Relaxed surfaces of Ce3Rh4 (R-3)

Miller indices refer to the conventional cell with roughly a = 13.0 Å, c = 5.7 Å. A slab's termination, or an adsorbate's site, needn't be the most stable one. Unless it was free, the lattice is the bulk crystal's, which may come from another functional.

A (4-3-11) slab with CO added as an adsorbate (1 C, 24 Ce, 1 O and 32 Rh atoms), relaxed in RPBE with the first 28 atoms held:
58
Lattice="8.5108 0 0 -0.9749 12.2223 0 0 0 26.4913" pbc="T T F"
Ce 3.329 12.154 6.847
Ce 8.03 1.857 7.045
Rh 0.962 4.481 6.959
Rh 2.587 8.478 7.111
Ce 4.285 3.841 7.19
Ce -0.134 6.599 7.461
Ce 4.815 8.728 7.537
Rh 6.011 11.432 7.538
Rh 2.309 1.61 7.584
Ce 0.184 10.753 7.973
Rh 3.154 5.908 8.229
Rh 6.872 4.166 8.255
Rh 5.594 1.527 8.544
Rh 7.192 8.605 9.011
Rh 2.955 10.596 9.099
Rh 0.234 0.855 9.601
Ce 1.425 4.019 9.551
Ce 5.422 6.191 9.987
Ce 1.93 8.011 9.959
Rh 4.255 3.534 10.085
Ce 5.606 11.28 10.211
Ce 3.134 0.851 10.271
Rh -0.281 6.195 10.466
Ce 7.016 2.881 10.752
Rh 0.49 10.51 10.86
Rh 4.504 8.715 11.031
Rh 2.948 5.706 11.47
Rh 1.391 2.697 11.91
Rh 5.522 0.926 11.993
Ce 7.445 8.595 12.225
Ce 2.664 10.616 12.681
Ce 0.305 0.152 12.818
Ce 0.574 5.221 12.871
Rh 6.336 5.668 12.916
Rh 1.754 7.887 12.899
Ce 4.16 3.574 13.081
Rh 5.471 10.473 13.312
Rh 7.287 2.76 13.448
Rh 3.075 0.779 13.513
Ce 4.384 7.371 13.581
Rh 0.455 9.754 14.555
Ce 5.875 0.572 14.766
Rh 2.528 5.422 14.877
Rh 7.097 7.525 15.072
Rh 7.88 4.86 15.308
Rh 1.246 0.145 15.542
Rh 3.39 9.74 15.476
Rh 5.675 3.271 15.739
Rh 3.041 2.427 15.769
Ce 1.244 7.433 15.842
Ce 0.821 3.019 15.878
Ce 6.56 9.823 15.985
Rh 4.401 7.455 16.613
Ce 2.142 11.342 16.644
Ce 5 5.281 16.65
Rh 7.454 0.076 16.976
C 5.017 12.152 18.112
O 4.031 11.969 18.752

A (4-3-11) slab (24 Ce and 32 Rh atoms), relaxed in RPBE with the first 28 atoms held:
56
Lattice="8.5108 0 0 -0.9749 12.2223 0 0 0 26.4913" pbc="T T F"
Ce 3.329 12.154 6.847
Ce 8.03 1.857 7.045
Rh 0.962 4.481 6.959
Rh 2.587 8.478 7.111
Ce 4.285 3.841 7.19
Ce -0.134 6.599 7.461
Ce 4.815 8.728 7.537
Rh 6.011 11.432 7.538
Rh 2.309 1.61 7.584
Ce 0.184 10.753 7.973
Rh 3.154 5.908 8.229
Rh 6.872 4.166 8.255
Rh 5.594 1.527 8.544
Rh 7.192 8.605 9.011
Rh 2.955 10.596 9.099
Rh 0.234 0.855 9.601
Ce 1.425 4.019 9.551
Ce 5.422 6.191 9.987
Ce 1.93 8.011 9.959
Rh 4.255 3.534 10.085
Ce 5.606 11.28 10.211
Ce 3.134 0.851 10.271
Rh -0.281 6.195 10.466
Ce 7.016 2.881 10.752
Rh 0.49 10.51 10.86
Rh 4.504 8.715 11.031
Rh 2.948 5.706 11.47
Rh 1.391 2.697 11.91
Rh 5.538 0.897 11.937
Ce 7.473 8.616 12.211
Ce 2.564 10.568 12.68
Rh 6.344 5.64 12.845
Ce 0.578 5.151 12.855
Ce 0.153 0.242 12.984
Rh 1.719 7.831 12.964
Ce 4.28 3.634 13.079
Rh 5.348 10.427 13.246
Rh 3.091 0.998 13.495
Rh 7.194 2.736 13.538
Ce 4.424 7.419 13.589
Rh 0.451 9.795 14.605
Ce 5.404 0.556 14.771
Rh 2.625 5.465 14.762
Rh 7.148 7.566 14.975
Rh 7.806 4.905 15.284
Rh 3.396 9.663 15.537
Rh 1.608 0.157 15.692
Ce 1.254 7.364 15.845
Ce 6.545 9.987 15.815
Rh 7.426 0.646 15.936
Rh 3.029 2.663 15.858
Ce 0.852 3.202 15.98
Rh 5.776 3.212 16.02
Rh 4.547 7.455 16.62
Ce 5.064 5.272 16.705
Ce 2.056 11.076 16.878

A (11-20) slab with CH3 added as an adsorbate (1 C, 24 Ce, 3 H and 32 Rh atoms), relaxed in RPBE with the first 28 atoms held:
60
Lattice="-3.852 7.5892 0 -7.704 -7.5892 0 0 0 28.2001" pbc="T T F"
Rh -6.987 1.85 7.116
Rh -1.209 1.85 7.116
Ce -6.208 -5.982 7.212
Ce -4.282 1.607 7.212
Rh -7.808 -3.063 7.412
Ce -10.096 -2.565 7.435
Ce -4.318 -2.565 7.435
Rh -5.882 4.526 7.412
Rh -8.677 -0.193 8.212
Rh -2.899 -0.193 8.212
Rh -5.798 -0.586 8.295
Rh -3.872 7.003 8.295
Ce -7.134 2.259 9.525
Ce -1.356 2.259 9.525
Rh -6.132 -4.546 9.618
Rh -4.206 3.043 9.618
Ce -7.199 -1.979 10.129
Ce -5.273 5.611 10.129
Rh -10.014 -2.429 10.517
Rh -4.236 -2.429 10.517
Ce -10.136 0.396 11.042
Ce -4.358 0.396 11.042
Rh -7.32 0.508 11.627
Rh -1.542 0.508 11.627
Rh -8.088 -4.302 12.003
Rh -6.162 3.287 12.003
Ce -5.273 -4.191 12.588
Ce -3.347 3.398 12.588
Rh -5.322 -1.279 12.989
Rh -3.438 6.301 13.003
Ce -8.215 -1.957 13.548
Ce -2.433 -1.957 13.569
Rh -9.32 0.917 14.133
Rh -3.508 0.951 14.052
Ce -8.258 -6.217 14.158
Ce -6.356 1.299 14.164
Rh -4.913 3.523 15.22
Rh -6.845 -4.026 15.321
Rh -7.824 3.386 15.279
Rh -2.036 3.488 15.287
Ce -5.159 -1.654 15.723
Ce -3.31 5.972 15.763
Rh -7.959 -1.049 15.968
Rh -2.197 -0.782 16.076
Ce -3.559 1.567 16.95
Rh -8.234 -6.179 17.017
Ce -9.337 1.535 17.032
Rh -6.427 1.133 17.053
Ce -6.418 4.048 17.702
Ce -8.409 -3.503 17.816
Rh -5.464 -3.075 17.879
Rh -3.871 4.396 17.918
Rh -9.36 -1.43 18.441
Rh -3.35 -0.888 18.738
Ce -6.395 -0.687 18.93
Ce -0.991 -0.569 18.944
C -4.223 -0.404 20.701
H -4.797 0.55 20.752
H -4.856 -1.216 21.119
H -3.421 -0.271 21.446

A (41-50) slab with CH3 added as an adsorbate (1 C, 48 Ce, 3 H and 64 Rh atoms), relaxed in RPBE with the first 56 atoms held:
116
Lattice="11.5561 0 0 -1.926 20.0792 0 0 0 25.2004" pbc="T T F"
Ce -0.338 18.341 6.799
Ce 5.44 18.341 6.799
Ce 2.168 5.021 6.863
Ce 7.946 5.021 6.863
Rh 2.685 17.948 6.931
Rh 8.463 17.948 6.931
Rh 2.771 0.17 7.194
Rh 8.549 0.17 7.194
Rh 5.13 5.554 7.259
Rh 10.909 5.554 7.259
Rh -0.017 0.776 7.465
Rh 5.761 0.776 7.465
Ce 4.26 13.092 7.637
Ce 10.038 13.092 7.637
Ce 4.704 7.891 7.693
Ce 10.482 7.891 7.693
Rh 1.346 12.845 7.663
Rh 7.124 12.845 7.663
Rh 4.192 15.665 7.948
Rh 9.97 15.665 7.948
Rh 1.804 7.251 8.186
Rh 7.582 7.251 8.186
Ce 4.568 2.541 8.296
Ce 10.346 2.541 8.296
Rh 1.862 2.921 8.296
Rh 7.64 2.921 8.296
Ce 1.344 15.201 8.358
Ce 7.122 15.201 8.358
Rh 4.469 10.301 9.055
Rh 10.247 10.301 9.055
Ce 1.574 10.36 9.161
Ce 7.352 10.36 9.161
Ce 2.478 18.391 9.291
Ce 8.256 18.391 9.291
Rh 3.468 5.202 9.499
Rh 9.246 5.202 9.499
Rh -0.384 17.667 9.634
Rh 5.394 17.667 9.634
Ce 1.421 0.448 10.129
Ce 7.199 0.448 10.129
Ce 0.506 5.289 10.087
Ce 6.284 5.289 10.087
Rh 0 12.908 10.108
Rh 2.889 12.908 10.108
Rh 5.778 12.908 10.108
Rh 8.667 12.908 10.108
Rh 0.384 8.149 10.583
Rh 6.162 8.149 10.583
Rh 4.236 0.534 10.718
Rh 10.014 0.534 10.718
Ce 3.347 7.682 10.952
Ce 9.125 7.682 10.952
Ce -1.421 15.301 10.972
Ce 4.358 15.301 10.972
Rh 1.542 15.854 11.192
Rh 7.32 15.854 11.192
Rh 0.404 2.715 11.237
Rh 6.183 2.72 11.269
Ce 3.396 3.376 11.737
Ce 9.155 3.377 11.733
Ce 4.587 10.872 11.704
Ce 10.379 10.856 11.711
Rh 3.457 18.01 11.841
Rh 9.233 18.008 11.841
Rh 7.711 10.187 12.14
Rh 1.935 10.174 12.153
Rh 7.749 5.749 12.496
Rh 1.958 5.751 12.525
Rh 4.855 5.777 12.535
Ce 1.57 13.189 12.472
Ce 7.351 13.193 12.47
Rh 10.653 5.761 12.602
Ce 0.468 18.147 12.608
Ce 6.25 18.151 12.606
Rh 2.222 0.973 12.901
Rh 8.001 0.981 12.92
Rh 4.432 13.425 12.947
Rh 10.212 13.418 12.941
Ce 5.181 0.163 13.358
Ce 10.957 0.162 13.358
Ce 0.399 8.188 13.639
Ce 6.17 8.242 13.609
Rh 3.365 8.175 13.778
Rh 9.114 8.163 13.777
Ce 0.607 3.377 14.156
Ce 6.386 3.362 14.23
Rh 0.258 11.282 14.345
Rh 6.043 11.299 14.345
Rh 0.117 15.656 14.34
Rh 5.904 15.662 14.335
Ce 3.133 16.068 14.342
Ce 8.918 16.065 14.345
Rh 3.52 2.85 14.707
Rh 9.347 2.87 14.694
Rh 6.395 5.65 14.955
Ce 3.132 10.642 14.955
Ce 8.907 10.634 14.954
Ce 3.441 5.4 15.053
Ce 9.311 5.416 15.087
Rh 0.688 5.726 15.084
Rh 2.753 13.017 15.217
Rh 8.535 13.015 15.216
Rh 1.951 17.805 15.253
Rh 7.737 17.807 15.253
Rh -0.841 18.395 15.477
Rh 4.943 18.383 15.475
Rh 5.012 0.555 15.719
Rh 10.787 0.569 15.718
Ce -0.126 13.573 15.682
Ce 5.659 13.596 15.684
Ce 2.242 0.264 15.813
Ce 8.024 0.252 15.817
C -0.078 5.841 17.109
H 10.806 6.711 17.252
H 10.941 4.934 17.45
H 0.739 5.986 17.832

A (4-3-11) slab with CH3 added as an adsorbate (1 C, 24 Ce, 3 H and 32 Rh atoms), relaxed in RPBE with the first 28 atoms held:
60
Lattice="8.5108 0 0 -0.9749 12.2223 0 0 0 26.4913" pbc="T T F"
Rh 6.073 12.121 6.915
Ce 4.828 5.31 7.194
Rh 4.214 7.458 7.445
Ce 1.895 11.465 7.625
Ce 6.355 9.961 7.82
Ce 0.423 3.248 7.929
Rh 2.598 2.726 8.105
Rh 0.864 0.277 8.28
Rh 5.307 3.302 8.305
Ce 1.082 7.558 8.282
Rh 3.276 9.761 8.603
Rh 7.377 5.041 8.84
Rh 6.887 7.727 8.912
Rh 2.509 5.473 9.135
Ce 5.874 0.624 9.214
Rh 0.277 9.904 9.619
Rh 2.864 0.837 10.19
Rh 7.36 2.632 10.361
Ce 4.401 7.225 10.469
Rh 5.615 10.539 10.755
Ce 0.519 5.195 10.949
Ce 3.966 3.402 11.009
Rh 1.64 7.878 11.136
Ce 0.289 0.132 11.262
Ce 2.762 10.562 11.322
Rh 6.176 5.218 11.517
Ce 7.39 8.531 11.803
Rh 5.406 0.903 11.91
Rh 1.324 2.59 12.079
Rh 3.014 5.668 12.472
Rh 4.635 8.762 13.021
Ce 6.986 2.906 13.164
Rh 0.351 10.533 13.215
Rh -0.368 6.15 13.641
Ce 3.182 0.875 13.754
Ce 5.672 11.254 13.765
Ce 1.904 7.981 13.924
Rh 4.299 3.626 14.077
Ce 5.42 6.24 14.059
Rh 0.212 0.904 14.418
Ce 1.451 4.007 14.407
Rh 2.949 10.545 14.733
Rh 7.218 8.62 15.048
Rh 5.687 1.521 15.415
Rh 3.103 6.096 15.67
Rh 6.895 4.181 15.775
Ce 0.27 10.726 16.067
Rh 2.38 1.554 16.39
Ce 4.78 8.702 16.42
Rh 6.076 11.404 16.427
Ce -0.055 6.575 16.542
Ce 4.322 3.837 16.826
Ce 8.08 1.867 16.936
Rh 1.106 4.355 16.967
Rh 2.55 8.603 17.025
Ce 3.377 12.022 17.081
H 1.38 10.965 18.591
C 1.977 10.018 18.67
H 1.361 9.379 19.323
H 2.862 10.286 19.283

A (4-3-11) slab with CH3 added as an adsorbate (1 C, 24 Ce, 3 H and 32 Rh atoms), relaxed in RPBE with the first 28 atoms held:
60
Lattice="8.5108 0 0 -0.9749 12.2223 0 0 0 26.4913" pbc="T T F"
Ce 3.329 12.154 6.847
Ce 8.03 1.857 7.045
Rh 0.962 4.481 6.959
Rh 2.587 8.478 7.111
Ce 4.285 3.841 7.19
Ce -0.134 6.599 7.461
Ce 4.815 8.728 7.537
Rh 6.011 11.432 7.538
Rh 2.309 1.61 7.584
Ce 0.184 10.753 7.973
Rh 3.154 5.908 8.229
Rh 6.872 4.166 8.255
Rh 5.594 1.527 8.544
Rh 7.192 8.605 9.011
Rh 2.955 10.596 9.099
Rh 0.234 0.855 9.601
Ce 1.425 4.019 9.551
Ce 5.422 6.191 9.987
Ce 1.93 8.011 9.959
Rh 4.255 3.534 10.085
Ce 5.606 11.28 10.211
Ce 3.134 0.851 10.271
Rh -0.281 6.195 10.466
Ce 7.016 2.881 10.752
Rh 0.49 10.51 10.86
Rh 4.504 8.715 11.031
Rh 2.948 5.706 11.47
Rh 1.391 2.697 11.91
Rh 5.444 0.966 12.009
Ce 7.471 8.587 12.294
Ce 2.739 10.62 12.659
Ce 0.387 0.076 12.763
Ce 0.625 5.296 12.928
Rh 1.788 7.979 12.885
Ce 4.015 3.534 13.125
Rh 5.57 10.383 13.245
Rh 7.344 2.841 13.313
Rh 6.22 5.601 13.295
Rh 2.997 0.697 13.532
Ce 4.402 7.254 13.599
Ce 6.089 0.584 14.643
Rh 0.584 9.904 14.647
Rh 2.444 5.407 15.127
Rh 7.238 7.547 15.161
Rh 8.11 4.788 15.433
Rh 3.446 9.705 15.408
Rh 5.695 3.37 15.521
Rh 0.993 0.369 15.57
Ce 0.732 2.71 15.716
Ce 1.288 7.545 15.862
Rh 3.62 1.621 16.037
Ce 6.599 9.898 16.048
Ce 5.084 5.305 16.641
Rh 4.484 7.466 16.622
Ce 2.724 11.573 16.684
Rh 6.119 12.093 16.939
C 4.814 11.886 18.677
H 5.049 0.476 18.824
H 4.328 10.906 18.859
H 5.535 12.008 19.504

A (4-3-11) slab (24 Ce and 32 Rh atoms), relaxed in RPBE with the first 28 atoms held:
56
Lattice="8.5108 0 0 -0.9749 12.2223 0 0 0 26.4913" pbc="T T F"
Ce 3.329 12.154 6.847
Ce 8.03 1.857 7.045
Rh 0.962 4.481 6.959
Rh 2.587 8.478 7.111
Ce 4.285 3.841 7.19
Ce -0.134 6.599 7.461
Ce 4.815 8.728 7.537
Rh 6.011 11.432 7.538
Rh 2.309 1.61 7.584
Ce 0.184 10.753 7.973
Rh 3.154 5.908 8.229
Rh 6.872 4.166 8.255
Rh 5.594 1.527 8.544
Rh 7.192 8.605 9.011
Rh 2.955 10.596 9.099
Rh 0.234 0.855 9.601
Ce 1.425 4.019 9.551
Ce 5.422 6.191 9.987
Ce 1.93 8.011 9.959
Rh 4.255 3.534 10.085
Ce 5.606 11.28 10.211
Ce 3.134 0.851 10.271
Rh -0.281 6.195 10.466
Ce 7.016 2.881 10.752
Rh 0.49 10.51 10.86
Rh 4.504 8.715 11.031
Rh 2.948 5.706 11.47
Rh 1.391 2.697 11.91
Rh 5.264 1.066 11.971
Ce 7.457 8.486 12.226
Ce 2.779 10.589 12.65
Ce 0.442 0.018 12.729
Rh 1.74 8.003 12.877
Ce 0.718 5.251 12.958
Rh 6.186 5.612 13.089
Ce 4.07 3.503 13.221
Rh 7.326 2.84 13.298
Rh 5.681 10.038 13.42
Ce 4.313 7.151 13.607
Rh 2.928 0.68 13.679
Ce 6.07 0.445 14.435
Rh 0.437 9.882 14.641
Rh 7.999 4.991 15.21
Rh 6.954 7.753 15.15
Rh 2.365 5.358 15.429
Rh 3.35 9.48 15.376
Rh 0.849 0.339 15.647
Ce 0.737 2.657 15.657
Rh 5.967 3.106 15.833
Ce 1.149 7.451 15.831
Ce 6.425 9.951 16.21
Rh 3.858 1.355 16.302
Ce 5.295 5.136 16.638
Rh 4.401 7.211 16.602
Ce 2.492 11.352 16.575
Rh 6.754 0.305 16.743

A (11-20) slab with O2H added as an adsorbate (24 Ce, 1 H, 2 O and 32 Rh atoms), relaxed in RPBE with the first 28 atoms held:
59
Lattice="-3.852 7.5892 0 -7.704 -7.5892 0 0 0 28.2001" pbc="T T F"
Rh -6.987 1.85 7.116
Rh -1.209 1.85 7.116
Ce -6.208 -5.982 7.212
Ce -4.282 1.607 7.212
Rh -7.808 -3.063 7.412
Ce -10.096 -2.565 7.435
Ce -4.318 -2.565 7.435
Rh -5.882 4.526 7.412
Rh -8.677 -0.193 8.212
Rh -2.899 -0.193 8.212
Rh -5.798 -0.586 8.295
Rh -3.872 7.003 8.295
Ce -7.134 2.259 9.525
Ce -1.356 2.259 9.525
Rh -6.132 -4.546 9.618
Rh -4.206 3.043 9.618
Ce -7.199 -1.979 10.129
Ce -5.273 5.611 10.129
Rh -10.014 -2.429 10.517
Rh -4.236 -2.429 10.517
Ce -10.136 0.396 11.042
Ce -4.358 0.396 11.042
Rh -7.32 0.508 11.627
Rh -1.542 0.508 11.627
Rh -8.088 -4.302 12.003
Rh -6.162 3.287 12.003
Ce -5.273 -4.191 12.588
Ce -3.347 3.398 12.588
Rh -5.316 -1.27 12.997
Rh -3.487 6.288 13.031
Ce -8.221 -1.911 13.443
Ce -2.452 -1.999 13.659
Rh -3.501 0.947 13.998
Rh -9.345 0.856 14.111
Ce -6.379 1.396 14.142
Ce -8.288 -6.312 14.224
Rh -6.815 -4.057 15.079
Rh -2.002 3.412 15.189
Rh -4.908 3.348 15.477
Rh -7.8 3.364 15.518
Ce -5.247 -1.672 15.725
Ce -3.305 5.803 15.767
Rh -7.998 -1.233 15.939
Rh -2.393 -1.749 16.282
Rh -6.238 1.075 16.798
Ce -9.351 1.374 16.868
Ce -3.463 1.368 16.866
Rh -0.784 0.642 17.043
Ce -8.276 -3.871 17.739
Rh -5.886 -3.582 17.822
Rh -3.327 4.231 17.789
Rh -4.757 -1.042 18.393
Ce -6.591 3.55 18.479
Rh -9.223 -1.237 18.555
Ce -7 -0.594 19.089
Ce -4.631 6.544 19.135
O -5.864 5.077 19.827
O -7.226 1.733 19.889
H -7.93 1.945 20.527

A (11-20) slab with O2H added as an adsorbate (24 Ce, 1 H, 2 O and 32 Rh atoms), relaxed in RPBE with the first 28 atoms held:
59
Lattice="-3.852 7.5892 0 -7.704 -7.5892 0 0 0 28.2001" pbc="T T F"
Rh -6.987 1.85 7.116
Rh -1.209 1.85 7.116
Ce -6.208 -5.982 7.212
Ce -4.282 1.607 7.212
Rh -7.808 -3.063 7.412
Ce -10.096 -2.565 7.435
Ce -4.318 -2.565 7.435
Rh -5.882 4.526 7.412
Rh -8.677 -0.193 8.212
Rh -2.899 -0.193 8.212
Rh -5.798 -0.586 8.295
Rh -3.872 7.003 8.295
Ce -7.134 2.259 9.525
Ce -1.356 2.259 9.525
Rh -6.132 -4.546 9.618
Rh -4.206 3.043 9.618
Ce -7.199 -1.979 10.129
Ce -5.273 5.611 10.129
Rh -10.014 -2.429 10.517
Rh -4.236 -2.429 10.517
Ce -10.136 0.396 11.042
Ce -4.358 0.396 11.042
Rh -7.32 0.508 11.627
Rh -1.542 0.508 11.627
Rh -8.088 -4.302 12.003
Rh -6.162 3.287 12.003
Ce -5.273 -4.191 12.588
Ce -3.347 3.398 12.588
Rh -5.36 -1.264 12.987
Rh -3.468 6.237 13.139
Ce -8.237 -1.882 13.579
Ce -2.433 -1.866 13.617
Rh -9.293 0.954 14.032
Rh -3.474 0.964 14.114
Ce -6.35 1.4 14.126
Ce -8.248 -6.293 14.153
Rh -6.732 -3.996 15.104
Rh -1.93 3.574 15.138
Rh -4.826 3.661 15.081
Rh -7.727 3.628 15.217
Ce -5.222 -1.361 15.737
Ce -3.284 6.049 16.014
Rh -7.962 -0.591 16.136
Rh -2.305 -0.609 16.521
Rh -8.169 -6.05 16.957
Ce -9.135 1.707 16.969
Rh -6.087 1.674 16.953
Ce -3.421 2.012 17.001
Ce -8.097 -3.288 17.482
Ce -6.251 4.443 17.518
Rh -5.453 -3.171 17.689
Rh -3.382 4.976 18.278
Rh -4.488 -0.614 18.426
Rh -8.917 -0.828 18.849
Ce -6.665 -0.392 19.144
Ce -0.694 -0.131 19.185
O -1.953 0.419 20.922
H -1.183 2.179 21.171
O -0.785 1.291 21.272

A (41-50) slab with O2H added as an adsorbate (48 Ce, 1 H, 2 O and 64 Rh atoms), relaxed in RPBE with the first 56 atoms held:
115
Lattice="11.5561 0 0 -1.926 20.0792 0 0 0 25.2004" pbc="T T F"
Ce -0.338 18.341 6.799
Ce 5.44 18.341 6.799
Ce 2.168 5.021 6.863
Ce 7.946 5.021 6.863
Rh 2.685 17.948 6.931
Rh 8.463 17.948 6.931
Rh 2.771 0.17 7.194
Rh 8.549 0.17 7.194
Rh 5.13 5.554 7.259
Rh 10.909 5.554 7.259
Rh -0.017 0.776 7.465
Rh 5.761 0.776 7.465
Ce 4.26 13.092 7.637
Ce 10.038 13.092 7.637
Ce 4.704 7.891 7.693
Ce 10.482 7.891 7.693
Rh 1.346 12.845 7.663
Rh 7.124 12.845 7.663
Rh 4.192 15.665 7.948
Rh 9.97 15.665 7.948
Rh 1.804 7.251 8.186
Rh 7.582 7.251 8.186
Ce 4.568 2.541 8.296
Ce 10.346 2.541 8.296
Rh 1.862 2.921 8.296
Rh 7.64 2.921 8.296
Ce 1.344 15.201 8.358
Ce 7.122 15.201 8.358
Rh 4.469 10.301 9.055
Rh 10.247 10.301 9.055
Ce 1.574 10.36 9.161
Ce 7.352 10.36 9.161
Ce 2.478 18.391 9.291
Ce 8.256 18.391 9.291
Rh 3.468 5.202 9.499
Rh 9.246 5.202 9.499
Rh -0.384 17.667 9.634
Rh 5.394 17.667 9.634
Ce 1.421 0.448 10.129
Ce 7.199 0.448 10.129
Ce 0.506 5.289 10.087
Ce 6.284 5.289 10.087
Rh 0 12.908 10.108
Rh 2.889 12.908 10.108
Rh 5.778 12.908 10.108
Rh 8.667 12.908 10.108
Rh 0.384 8.149 10.583
Rh 6.162 8.149 10.583
Rh 4.236 0.534 10.718
Rh 10.014 0.534 10.718
Ce 3.347 7.682 10.952
Ce 9.125 7.682 10.952
Ce -1.421 15.301 10.972
Ce 4.358 15.301 10.972
Rh 1.542 15.854 11.192
Rh 7.32 15.854 11.192
Rh 0.457 2.664 11.227
Rh 6.243 2.729 11.18
Ce 3.453 3.354 11.644
Ce 4.614 10.777 11.726
Ce 10.314 10.866 11.701
Ce 9.198 3.417 11.802
Rh 9.263 18.016 11.824
Rh 3.51 18.076 11.94
Rh 1.921 10.139 12.137
Rh 7.744 10.074 12.212
Rh 1.947 5.694 12.336
Rh 4.748 5.857 12.429
Ce 7.35 13.141 12.446
Ce 1.581 13.118 12.457
Rh 10.577 5.728 12.552
Ce 0.588 18.178 12.586
Ce 6.224 18.163 12.601
Rh 7.698 5.781 12.705
Rh 4.45 13.317 12.892
Rh 10.185 13.419 12.933
Rh 2.353 1.137 12.987
Rh 7.991 1.131 12.991
Ce 11.02 0.135 13.355
Ce 5.285 0.428 13.365
Ce 0.204 8.237 13.678
Rh 9.214 8.169 13.825
Ce 5.961 7.902 13.887
Rh 3.015 7.997 13.888
Ce 0.972 3.295 14.156
Ce 6.291 4.052 14.204
Rh 5.871 15.571 14.22
Rh 5.977 11.107 14.318
Rh 0.203 11.294 14.323
Rh 0.176 15.613 14.259
Ce 8.872 16.077 14.302
Ce 3.275 15.964 14.374
Rh 9.586 2.696 14.82
Rh 4.262 2.869 14.752
Rh 0.879 5.573 14.829
Ce 2.997 10.472 14.944
Ce 8.846 10.584 14.965
Rh 2.048 17.735 15.122
Rh 2.769 12.887 15.176
Rh 8.467 13 15.169
Rh 7.629 17.783 15.202
Rh -0.752 18.242 15.311
Ce 9.674 4.97 15.522
O 5.702 6.139 15.506
Rh 4.871 18.55 15.467
Rh 8.006 6.435 15.589
Ce 5.632 13.332 15.64
Ce -0.113 13.652 15.637
Rh 10.949 0.36 15.7
Ce 8.038 0.348 15.78
Ce 2.384 0.115 15.933
Ce 3.617 5.713 15.903
Rh 4.689 0.37 16.068
O 3.311 6.129 17.959
H 3.438 6.288 18.905

A (41-50) slab with O2H added as an adsorbate (48 Ce, 1 H, 2 O and 64 Rh atoms), relaxed in RPBE with the first 56 atoms held:
115
Lattice="11.5561 0 0 -1.926 20.0792 0 0 0 25.2004" pbc="T T F"
Ce -0.338 18.341 6.799
Ce 5.44 18.341 6.799
Ce 2.168 5.021 6.863
Ce 7.946 5.021 6.863
Rh 2.685 17.948 6.931
Rh 8.463 17.948 6.931
Rh 2.771 0.17 7.194
Rh 8.549 0.17 7.194
Rh 5.13 5.554 7.259
Rh 10.909 5.554 7.259
Rh -0.017 0.776 7.465
Rh 5.761 0.776 7.465
Ce 4.26 13.092 7.637
Ce 10.038 13.092 7.637
Ce 4.704 7.891 7.693
Ce 10.482 7.891 7.693
Rh 1.346 12.845 7.663
Rh 7.124 12.845 7.663
Rh 4.192 15.665 7.948
Rh 9.97 15.665 7.948
Rh 1.804 7.251 8.186
Rh 7.582 7.251 8.186
Ce 4.568 2.541 8.296
Ce 10.346 2.541 8.296
Rh 1.862 2.921 8.296
Rh 7.64 2.921 8.296
Ce 1.344 15.201 8.358
Ce 7.122 15.201 8.358
Rh 4.469 10.301 9.055
Rh 10.247 10.301 9.055
Ce 1.574 10.36 9.161
Ce 7.352 10.36 9.161
Ce 2.478 18.391 9.291
Ce 8.256 18.391 9.291
Rh 3.468 5.202 9.499
Rh 9.246 5.202 9.499
Rh -0.384 17.667 9.634
Rh 5.394 17.667 9.634
Ce 1.421 0.448 10.129
Ce 7.199 0.448 10.129
Ce 0.506 5.289 10.087
Ce 6.284 5.289 10.087
Rh 0 12.908 10.108
Rh 2.889 12.908 10.108
Rh 5.778 12.908 10.108
Rh 8.667 12.908 10.108
Rh 0.384 8.149 10.583
Rh 6.162 8.149 10.583
Rh 4.236 0.534 10.718
Rh 10.014 0.534 10.718
Ce 3.347 7.682 10.952
Ce 9.125 7.682 10.952
Ce -1.421 15.301 10.972
Ce 4.358 15.301 10.972
Rh 1.542 15.854 11.192
Rh 7.32 15.854 11.192
Rh 0.412 2.709 11.262
Rh 6.196 2.711 11.271
Ce 3.404 3.357 11.74
Ce 9.171 3.358 11.737
Ce 4.592 10.884 11.7
Ce 10.373 10.87 11.703
Rh 3.462 18.007 11.835
Rh 9.221 18.025 11.83
Rh 2 10.159 12.122
Rh 7.728 10.153 12.152
Rh 1.981 5.731 12.473
Rh 7.759 5.717 12.466
Rh 4.867 5.759 12.536
Rh 10.647 5.774 12.541
Ce 1.545 13.198 12.505
Ce 7.365 13.183 12.471
Ce 0.461 18.141 12.611
Ce 6.268 18.134 12.613
Rh 2.234 0.978 12.927
Rh 8.016 0.968 12.932
Rh 4.425 13.445 12.941
Rh 10.238 13.443 12.947
Ce 5.197 0.135 13.362
Ce 10.967 0.153 13.37
Ce 0.374 8.232 13.612
Ce 6.144 8.225 13.605
Rh 3.338 8.129 13.808
Rh 9.087 8.103 13.815
Ce 0.632 3.336 14.205
Ce 6.409 3.308 14.244
Rh 0.211 11.189 14.208
Rh 0.075 15.756 14.167
Rh 6.026 11.296 14.318
Rh 5.951 15.626 14.35
Ce 3.114 16.048 14.337
Ce 9.021 16.062 14.355
Rh 3.573 2.832 14.741
Rh 9.341 2.84 14.743
Rh 0.678 5.648 14.929
Rh 6.452 5.639 14.914
Ce 3.111 10.608 14.946
Ce 8.89 10.56 14.954
Ce 9.287 5.342 15.055
Ce 3.514 5.356 15.052
Rh 8.562 12.925 15.161
Rh 2.778 12.982 15.213
Rh 1.98 17.807 15.245
Rh 7.763 17.765 15.245
Rh 4.964 18.331 15.463
Rh -0.814 18.417 15.5
Rh 5.058 0.529 15.728
Rh 10.787 0.542 15.737
Ce 5.675 13.607 15.68
Ce 8.048 0.195 15.844
Ce 2.275 0.265 15.85
Ce -0.08 13.505 15.951
O -0.125 14.168 18.07
O 0.09 12.726 18.343
H 1.033 12.722 18.608
